Relaxed structures: P4/mmm TaRu(101) on C2/m SrBi2O4(100)

2 cells of TaRu(101) on 1 of SrBi2O4(100), with [10-1] along [010]; the film is strained by −0.8% and −4.6% in the plane and +3.0% along its normal. The learned potential PET-MAD placed the film on the substrate, for up to three pairs of terminations. DFT then relaxed up to 6 Å on each side of the interface, with the rest of the substrate held and the rest of the film rigid, and the same atoms of each slab alone.

The interface (8 Bi, 16 O, 12 Ru, 4 Sr and 12 Ta atoms), relaxed in r2SCAN+rVV10:
52
Lattice="4.3374 0 0 0 6.0357 0 0 0 44.8" pbc="T T F"
Bi 2.169 3.102 7.01
O 0.003 3.734 7.308
O 2.171 5.21 7.354
Bi 4.337 5.894 7.436
O 2.171 2.382 8.905
O 0.001 5.843 9.449
Sr 0.001 3.428 10.069
Sr 2.17 0.557 10.59
O 2.169 4.189 11.218
O 0 1.597 11.758
Bi 2.169 4.112 13.233
O 2.169 0.244 13.386
O 0 4.797 13.38
Bi 0 0.891 13.672
Bi 0 3.786 16.561
O 2.169 4.433 16.848
O 0 5.916 16.854
Bi 2.169 0.565 17
O 0 3.08 18.475
O 2.167 0.517 19.02
Sr 2.167 4.101 19.583
Sr 4.336 1.232 20.2
O 4.329 4.84 20.741
O 2.165 2.446 21.455
O 0.039 0.729 22.747
Bi 0.022 4.591 22.79
Bi 2.155 1.485 23.299
O 2.208 5.097 23.695
Ta 2.215 4.961 25.666
Ta 2.217 1.947 26.186
Ru 0.044 0.429 26.309
Ru 0.043 3.445 26.275
Ru 2.21 0.405 28.435
Ta 0.045 1.929 28.428
Ru 2.21 3.456 28.427
Ta 0.042 4.949 28.367
Ru 0.084 0.414 30.61
Ru 0.084 3.44 30.607
Ta 2.268 1.929 30.802
Ta 2.272 4.946 30.811
Ru 2.736 0.413 33.096
Ta 0.567 1.922 33.096
Ru 2.736 3.431 33.096
Ta 0.567 4.94 33.096
Ru 0.638 0.416 35.439
Ta 2.802 1.923 35.408
Ru 0.638 3.434 35.439
Ta 2.802 4.941 35.408
Ru 2.811 0.415 37.516
Ru 2.811 3.433 37.516
Ta 0.637 1.923 37.785
Ta 0.637 4.941 37.785

The strained slab of P4/mmm TaRu(101) alone (12 Ru and 12 Ta atoms), relaxed in r2SCAN+rVV10:
24
Lattice="4.3374 0 0 0 6.0357 0 0 0 25.6" pbc="T T F"
Ta 2.24 1.844 6.925
Ta 2.24 4.862 6.925
Ru 0.071 0.335 7.198
Ru 0.071 3.353 7.198
Ru 2.226 0.336 9.291
Ta 0.061 1.844 9.293
Ru 2.226 3.353 9.291
Ta 0.061 4.862 9.293
Ru 0.115 0.336 11.493
Ru 0.115 3.353 11.493
Ta 2.301 1.845 11.704
Ta 2.301 4.862 11.704
Ru 2.781 0.336 13.979
Ta 0.613 1.845 13.979
Ru 2.781 3.354 13.979
Ta 0.613 4.863 13.979
Ru 0.684 0.339 16.323
Ta 2.848 1.846 16.292
Ru 0.684 3.356 16.323
Ta 2.848 4.864 16.292
Ru 2.856 0.338 18.399
Ru 2.856 3.356 18.399
Ta 0.682 1.846 18.669
Ta 0.682 4.864 18.669
